Relaxed structures: P6/mmm CoSn(10-10) on Pnma NiSi(011)

3 cells of CoSn(10-10) on 2 of NiSi(011), with [1-210] along [100]; the film is strained by +3.6% and −2.3% in the plane and +0.1% along its normal. The learned potential PET-MAD placed the film on the substrate, for up to three pairs of terminations. DFT then relaxed up to 6 Å on each side of the interface, with the rest of the substrate held and the rest of the film rigid, and the same atoms of each slab alone.

The interface (27 Co, 40 Ni, 40 Si and 27 Sn atoms), relaxed in r2SCAN+rVV10:
134
Lattice="5.109 0 0 0 12.9721 0 0 0 40.32" pbc="T T F"
Si 0.875 1.439 6.861
Si 1.681 4.678 6.853
Si 0.875 7.925 6.861
Si 1.681 11.164 6.853
Ni 2.554 0.145 7.585
Ni 5.108 3.39 7.584
Ni 2.554 6.631 7.585
Ni 5.108 9.876 7.584
Ni 2.486 2.756 7.83
Ni 0.07 5.998 7.824
Ni 2.486 9.242 7.83
Ni 0.07 12.484 7.824
Si 4.177 1.446 8.506
Si 3.487 4.692 8.504
Si 4.177 7.932 8.506
Si 3.487 11.178 8.504
Si 0.937 2.918 9.569
Si 1.618 6.159 9.568
Si 0.937 9.404 9.569
Si 1.618 12.645 9.568
Ni 2.607 1.607 10.302
Ni 5.057 4.851 10.302
Ni 2.607 8.094 10.302
Ni 5.057 11.337 10.302
Ni 0.027 1.036 10.629
Ni 2.529 4.28 10.632
Ni 0.027 7.522 10.629
Ni 2.529 10.766 10.632
Si 4.188 2.966 11.413
Si 3.477 6.21 11.412
Si 4.188 9.451 11.413
Si 3.477 12.696 11.412
Si 1.64 1.331 12.355
Si 0.914 4.574 12.355
Si 1.64 7.817 12.355
Si 0.914 11.06 12.355
Ni 5.068 0.033 13.131
Ni 2.595 3.276 13.131
Ni 5.068 6.519 13.131
Ni 2.595 9.762 13.131
Ni 0.041 2.69 13.481
Ni 2.513 5.933 13.481
Ni 0.041 9.176 13.481
Ni 2.513 12.419 13.481
Si 3.469 1.392 14.257
Si 4.195 4.635 14.257
Si 3.469 7.878 14.257
Si 4.195 11.121 14.257
Si 0.934 6.264 15.177
Si 1.642 9.553 15.21
Si 1.625 2.969 15.251
Si 0.91 12.73 15.263
Ni 5.071 8.232 15.917
Ni 2.575 4.915 15.959
Ni 5.074 1.672 16.06
Ni 2.59 11.436 16.06
Ni 0.023 4.361 16.336
Ni 2.486 7.67 16.259
Ni 2.512 1.102 16.369
Ni 0.046 10.867 16.369
Si 4.175 6.345 16.869
Si 3.523 3 17.181
Si 3.505 9.56 17.158
Si 4.149 12.773 17.237
Si 1.646 4.488 18.017
Si 0.903 7.935 17.998
Si 1.64 11.115 18.249
Si 0.906 1.369 18.26
Ni 2.561 6.529 18.486
Ni 0.076 5.874 18.773
Ni 5.059 9.741 18.975
Ni 2.599 0.067 19.105
Ni 5.049 3.336 19.05
Ni 2.508 2.764 19.212
Ni 2.521 9.13 19.166
Ni 0.005 12.423 19.253
Si 4.175 7.625 19.63
Si 3.406 4.903 19.688
Si 4.118 1.531 20.129
Si 3.548 10.951 20.128
Sn 1.25 3.783 21.445
Co 3.807 3.762 21.398
Sn 1.261 8.65 21.44
Co 3.826 8.728 21.391
Co 3.831 12.727 21.448
Sn 1.288 12.719 21.519
Sn 3.818 6.232 22.605
Sn 3.819 1.834 22.995
Sn 3.83 10.631 22.995
Co 2.574 4.057 23.646
Co 5.075 4.077 23.633
Co 2.567 8.378 23.635
Co 5.073 8.4 23.633
Co 2.544 12.726 23.737
Co 5.106 12.708 23.743
Sn 1.267 6.229 24.318
Sn 1.261 1.927 24.46
Sn 1.276 10.53 24.457
Co 1.264 4.107 25.887
Sn 3.82 4.115 25.918
Co 1.269 8.349 25.887
Sn 3.823 8.345 25.914
Co 1.27 12.713 25.929
Sn 3.824 12.715 25.972
Sn 1.271 1.905 27.413
Sn 1.271 6.229 27.413
Sn 1.271 10.553 27.413
Co 2.545 4.068 28.182
Co 5.098 4.068 28.181
Co 2.545 8.392 28.182
Co 5.098 8.392 28.181
Co 2.545 12.716 28.182
Co 5.098 12.716 28.181
Sn 3.826 1.905 28.98
Sn 3.826 6.229 28.98
Sn 3.826 10.553 28.98
Sn 1.264 4.06 30.387
Sn 1.264 8.384 30.387
Sn 1.264 12.708 30.387
Co 3.818 4.068 30.469
Co 3.818 8.392 30.469
Co 3.818 12.716 30.469
Sn 3.823 1.905 32.048
Sn 3.823 6.229 32.048
Sn 3.823 10.553 32.048
Co 0.044 4.065 32.593
Co 2.484 4.069 32.593
Co 0.044 8.389 32.593
Co 2.484 8.393 32.593
Co 0.044 12.713 32.593
Co 2.484 12.717 32.593
Sn 1.267 1.905 33.52
Sn 1.267 6.229 33.52
Sn 1.267 10.553 33.52

The strained slab of P6/mmm CoSn(10-10) alone (27 Co and 27 Sn atoms), relaxed in r2SCAN+rVV10:
54
Lattice="5.109 0 0 0 12.9721 0 0 0 25.6" pbc="T T F"
Sn 1.27 4.054 6.803
Co 3.824 4.054 6.809
Sn 1.27 8.378 6.803
Co 3.824 8.378 6.809
Sn 1.27 12.702 6.803
Co 3.824 12.702 6.809
Sn 3.824 1.892 8.019
Sn 3.824 6.217 8.019
Sn 3.824 10.541 8.019
Co 2.582 4.055 9.016
Co 5.066 4.055 9.016
Co 2.582 8.379 9.017
Co 5.066 8.379 9.017
Co 2.582 12.703 9.017
Co 5.066 12.703 9.017
Sn 1.27 1.893 9.699
Sn 1.27 6.217 9.699
Sn 1.27 10.541 9.699
Co 1.27 4.055 11.247
Co 1.27 8.379 11.247
Co 1.27 12.703 11.247
Sn 3.825 4.056 11.259
Sn 3.825 8.38 11.259
Sn 3.825 12.704 11.259
Sn 1.273 1.893 12.737
Sn 1.273 6.217 12.737
Sn 1.273 10.541 12.737
Co 2.548 4.056 13.506
Co 5.101 4.057 13.505
Co 2.548 8.38 13.506
Co 5.101 8.381 13.505
Co 2.548 12.704 13.506
Co 5.101 12.705 13.505
Sn 3.829 1.894 14.304
Sn 3.829 6.218 14.304
Sn 3.829 10.542 14.304
Sn 1.267 4.049 15.711
Sn 1.267 8.373 15.711
Sn 1.267 12.697 15.711
Co 3.821 4.057 15.793
Co 3.821 8.381 15.793
Co 3.821 12.705 15.793
Sn 3.825 1.894 17.372
Sn 3.825 6.218 17.372
Sn 3.825 10.542 17.372
Co 0.047 4.054 17.916
Co 2.486 4.057 17.917
Co 0.047 8.378 17.916
Co 2.486 8.382 17.917
Co 0.047 12.702 17.916
Co 2.486 12.706 17.917
Sn 1.27 1.894 18.844
Sn 1.27 6.218 18.844
Sn 1.27 10.542 18.844

The interface (27 Co, 40 Ni, 40 Si and 27 Sn atoms), relaxed in r2SCAN+rVV10:
134
Lattice="5.109 0 0 0 12.9721 0 0 0 40.32" pbc="T T F"
Si 0.875 1.439 7.032
Si 1.681 4.678 7.024
Si 0.875 7.925 7.032
Si 1.681 11.164 7.024
Ni 2.554 0.145 7.756
Ni 5.108 3.39 7.755
Ni 2.554 6.631 7.756
Ni 5.108 9.876 7.755
Ni 2.486 2.756 8.001
Ni 0.07 5.998 7.995
Ni 2.486 9.242 8.001
Ni 0.07 12.484 7.995
Si 4.177 1.446 8.677
Si 3.487 4.692 8.675
Si 4.177 7.932 8.677
Si 3.487 11.178 8.675
Si 0.937 2.918 9.74
Si 1.618 6.159 9.739
Si 0.937 9.404 9.74
Si 1.618 12.645 9.739
Ni 2.607 1.607 10.473
Ni 5.057 4.851 10.473
Ni 2.607 8.094 10.473
Ni 5.057 11.337 10.473
Ni 0.027 1.036 10.8
Ni 2.529 4.28 10.803
Ni 0.027 7.522 10.8
Ni 2.529 10.766 10.803
Si 4.188 2.966 11.584
Si 3.477 6.21 11.582
Si 4.188 9.451 11.584
Si 3.477 12.696 11.582
Si 1.64 1.331 12.526
Si 0.914 4.574 12.526
Si 1.64 7.817 12.526
Si 0.914 11.06 12.526
Ni 5.068 0.033 13.302
Ni 2.595 3.276 13.302
Ni 5.068 6.519 13.302
Ni 2.595 9.762 13.302
Ni 0.041 2.69 13.652
Ni 2.513 5.933 13.652
Ni 0.041 9.176 13.652
Ni 2.513 12.419 13.652
Si 3.469 1.392 14.428
Si 4.195 4.635 14.428
Si 3.469 7.878 14.428
Si 4.195 11.121 14.428
Si 1.623 3.01 15.385
Si 0.913 6.272 15.399
Si 1.637 9.505 15.4
Si 0.92 12.719 15.4
Ni 5.069 1.686 16.136
Ni 2.584 4.949 16.135
Ni 5.074 8.192 16.184
Ni 2.597 11.425 16.185
Ni 2.522 1.116 16.48
Ni 0.041 4.401 16.506
Ni 2.499 7.637 16.523
Ni 0.054 10.852 16.51
Si 3.483 3.059 17.234
Si 4.114 6.312 17.29
Si 3.508 9.554 17.294
Si 4.175 12.761 17.318
Si 0.905 1.346 18.203
Si 1.685 4.647 18.247
Si 0.917 7.839 18.332
Si 1.656 11.122 18.33
Ni 5.09 3.327 18.888
Ni 2.635 0.097 19.042
Ni 5.061 9.812 19.064
Ni 2.459 2.665 19.197
Ni 5.092 5.892 19.23
Ni 2.593 6.483 19.22
Ni 2.581 9.16 19.291
Ni 0.042 12.521 19.373
Si 4.204 1.615 20.069
Si 3.583 4.389 20.163
Si 4.186 7.825 20.256
Si 3.526 11.23 20.274
Sn 1.441 0.846 21.283
Sn 1.27 5.409 21.37
Sn 1.233 9.626 21.378
Co 5.08 2.991 21.703
Co 2.592 3.249 21.882
Co 2.652 7.549 21.997
Co 5.052 11.738 22.035
Co 0.045 7.475 22.235
Co 2.54 11.717 22.235
Sn 3.892 0.956 22.913
Sn 3.859 5.316 22.936
Sn 3.834 9.615 22.984
Sn 1.325 3.132 24.308
Co 3.896 3.123 24.273
Sn 1.327 7.463 24.415
Co 3.839 7.453 24.401
Sn 1.282 11.789 24.422
Co 3.871 11.794 24.396
Sn 3.87 0.987 25.885
Sn 3.869 5.281 25.89
Sn 3.87 9.625 25.918
Co 0.036 3.136 26.645
Co 2.589 3.137 26.643
Co 0.036 7.46 26.645
Co 2.589 7.461 26.643
Co 0.036 11.784 26.645
Co 2.589 11.785 26.643
Sn 1.317 0.973 27.411
Sn 1.317 5.297 27.411
Sn 1.317 9.621 27.411
Co 1.31 3.135 28.899
Sn 3.866 3.126 28.891
Co 1.31 7.459 28.899
Sn 3.866 7.45 28.891
Co 1.31 11.783 28.899
Sn 3.866 11.774 28.891
Sn 1.312 0.973 30.419
Sn 1.312 5.297 30.419
Sn 1.312 9.621 30.419
Co 0.012 3.138 31.141
Co 2.608 3.134 31.139
Co 0.012 7.462 31.141
Co 2.608 7.458 31.139
Co 0.012 11.786 31.141
Co 2.608 11.782 31.139
Sn 3.867 0.972 32.08
Sn 3.867 5.296 32.08
Sn 3.867 9.62 32.08
Co 3.866 3.136 33.311
Co 3.866 7.46 33.311
Co 3.866 11.785 33.311
Sn 1.313 3.127 33.384
Sn 1.313 7.452 33.384
Sn 1.313 11.775 33.384

The strained slab of P6/mmm CoSn(10-10) alone (27 Co and 27 Sn atoms), relaxed in r2SCAN+rVV10:
54
Lattice="5.109 0 0 0 12.9721 0 0 0 25.6" pbc="T T F"
Sn 1.319 0.97 6.835
Sn 1.319 5.293 6.835
Sn 1.319 9.618 6.835
Co 0.118 3.131 7.696
Co 2.52 3.132 7.697
Co 0.118 7.456 7.696
Co 2.52 7.456 7.697
Co 0.118 11.78 7.696
Co 2.52 11.78 7.697
Sn 3.874 0.969 8.225
Sn 3.874 5.294 8.225
Sn 3.874 9.618 8.225
Co 3.874 3.131 9.787
Co 3.874 7.455 9.787
Co 3.874 11.779 9.787
Sn 1.32 3.132 9.91
Sn 1.32 7.456 9.91
Sn 1.32 11.78 9.91
Sn 3.877 0.97 11.284
Sn 3.877 5.294 11.284
Sn 3.877 9.618 11.284
Co 0.043 3.132 12.102
Co 2.596 3.133 12.101
Co 0.043 7.456 12.102
Co 2.596 7.457 12.101
Co 0.043 11.78 12.102
Co 2.596 11.781 12.101
Sn 1.324 0.969 12.868
Sn 1.324 5.293 12.868
Sn 1.324 9.617 12.868
Sn 3.873 3.122 14.348
Sn 3.873 7.446 14.348
Sn 3.873 11.771 14.348
Co 1.317 3.131 14.356
Co 1.317 7.455 14.356
Co 1.317 11.779 14.356
Sn 1.32 0.969 15.876
Sn 1.32 5.293 15.876
Sn 1.32 9.617 15.876
Co 0.019 3.134 16.598
Co 2.615 3.13 16.596
Co 0.019 7.457 16.598
Co 2.615 7.454 16.596
Co 0.019 11.782 16.598
Co 2.615 11.778 16.596
Sn 3.874 0.968 17.537
Sn 3.874 5.292 17.537
Sn 3.874 9.616 17.537
Sn 1.32 3.123 18.841
Co 3.873 3.132 18.768
Sn 1.32 7.447 18.841
Co 3.873 7.456 18.768
Sn 1.32 11.772 18.841
Co 3.873 11.781 18.768
